Relaxed surfaces of ZrInNi8Ga6 (P4/mmm)

Miller indices refer to the conventional cell with roughly a = 4.2 Å, c = 11.9 Å. A slab's termination, or an adsorbate's site, needn't be the most stable one. Unless it was free, the lattice is the bulk crystal's, which may come from another functional.

A (100) slab (12 Ga, 2 In, 16 Ni and 2 Zr atoms), relaxed in RPBE with the first 16 atoms held:
32
Lattice="4.2939 0 0 0 11.8955 0 0 0 21.4409" pbc="T T F"
Ga 0 3.062 6.049
Ga 0 8.834 6.049
Ga 0 5.948 6.108
Zr 0 0 6.179
Ni 2.147 1.773 6.397
Ni 2.147 4.542 6.376
Ni 2.147 7.353 6.376
Ni 2.147 10.122 6.397
In 2.147 0 8.397
Ni 0 1.793 8.397
Ga 2.147 3.125 8.397
Ni 0 4.566 8.397
Ga 2.147 5.948 8.397
Ni 0 7.33 8.397
Ga 2.147 8.771 8.397
Ni 0 10.102 8.397
Ni 2.147 1.787 10.537
Ga 0 3.107 10.529
Ni 2.147 4.565 10.487
Ga 0 5.948 10.52
Ni 2.147 7.331 10.487
Ga 0 8.789 10.529
Ni 2.147 10.108 10.537
Zr 0 0 10.604
Ni 0 4.566 12.548
Ni 0 7.33 12.548
Ni 0 1.797 12.572
Ni 0 10.099 12.572
In 2.147 0 12.848
Ga 2.147 3.147 12.825
Ga 2.147 5.948 12.816
Ga 2.147 8.749 12.825

A (100) slab (12 Ga, 2 In, 16 Ni and 2 Zr atoms), relaxed in RPBE with the first 16 atoms held:
32
Lattice="4.2939 0 0 0 11.8955 0 0 0 21.4409" pbc="T T F"
In 2.147 0 6.123
Ga 2.147 3.131 6.104
Ga 2.147 5.948 6.099
Ga 2.147 8.765 6.104
Ni 0 1.772 6.377
Ni 0 4.558 6.378
Ni 0 7.338 6.378
Ni 0 10.124 6.377
Zr 0 0 8.397
Ni 2.147 1.793 8.397
Ga 0 3.096 8.397
Ni 2.147 4.566 8.397
Ga 0 5.948 8.397
Ni 2.147 7.33 8.397
Ga 0 8.799 8.397
Ni 2.147 10.102 8.397
Ga 2.147 3.133 10.474
Ni 0 4.551 10.54
Ga 2.147 5.948 10.515
Ni 0 7.344 10.54
Ga 2.147 8.763 10.474
In 2.147 0 10.559
Ni 0 1.766 10.624
Ni 0 10.129 10.624
Ni 2.147 1.816 12.515
Ni 2.147 4.541 12.527
Ni 2.147 7.355 12.527
Ni 2.147 10.08 12.515
Zr 0 0 12.775
Ga 0 5.948 12.813
Ga 0 3.081 12.893
Ga 0 8.815 12.893

A (100) slab with C added as an adsorbate (1 C, 24 Ga, 4 In, 32 Ni and 4 Zr atoms), relaxed in RPBE with the first 32 atoms held:
65
Lattice="8.5878 0 0 0 11.8955 0 0 0 21.4409" pbc="T T F"
In 2.147 0 6.123
In 6.441 0 6.123
Ga 2.147 3.131 6.104
Ga 6.441 3.131 6.104
Ga 2.147 5.948 6.099
Ga 6.441 5.948 6.099
Ga 2.147 8.765 6.104
Ga 6.441 8.765 6.104
Ni 0 1.772 6.377
Ni 4.294 1.772 6.377
Ni 0 4.558 6.378
Ni 4.294 4.558 6.378
Ni 0 7.338 6.378
Ni 4.294 7.338 6.378
Ni 0 10.124 6.377
Ni 4.294 10.124 6.377
Zr 0 0 8.397
Zr 4.294 0 8.397
Ni 2.147 1.793 8.397
Ni 6.441 1.793 8.397
Ga 0 3.096 8.397
Ga 4.294 3.096 8.397
Ni 2.147 4.566 8.397
Ni 6.441 4.566 8.397
Ga 0 5.948 8.397
Ga 4.294 5.948 8.397
Ni 2.147 7.33 8.397
Ni 6.441 7.33 8.397
Ga 0 8.799 8.397
Ga 4.294 8.799 8.397
Ni 2.147 10.102 8.397
Ni 6.441 10.102 8.397
In 2.147 0 10.55
Ga 2.147 3.121 10.502
Ga 6.441 3.142 10.452
Ni 4.3 4.558 10.505
Ni 8.582 4.558 10.505
Ga 2.147 5.948 10.492
Ga 6.441 5.948 10.501
Ni 4.3 7.338 10.505
Ni 8.581 7.338 10.505
Ga 2.147 8.775 10.502
Ga 6.441 8.753 10.452
In 6.441 0 10.582
Ni 4.305 1.765 10.625
Ni 8.577 1.765 10.625
Ni 4.305 10.131 10.627
Ni 8.577 10.131 10.627
Ni 6.441 1.909 12.501
Ni 2.147 4.575 12.518
Ni 6.441 4.567 12.511
Ni 2.147 7.321 12.518
Ni 6.441 7.327 12.511
Ni 6.441 9.986 12.502
Ni 2.147 1.88 12.609
Ni 2.147 10.015 12.611
Zr 4.326 0 12.84
Zr 8.556 0 12.84
Ga 4.296 5.948 12.805
Ga 8.585 5.948 12.805
Ga 0.004 3.115 12.864
Ga 4.29 3.115 12.864
Ga 0.004 8.78 12.865
Ga 4.29 8.78 12.865
C 2.147 0.001 13.105
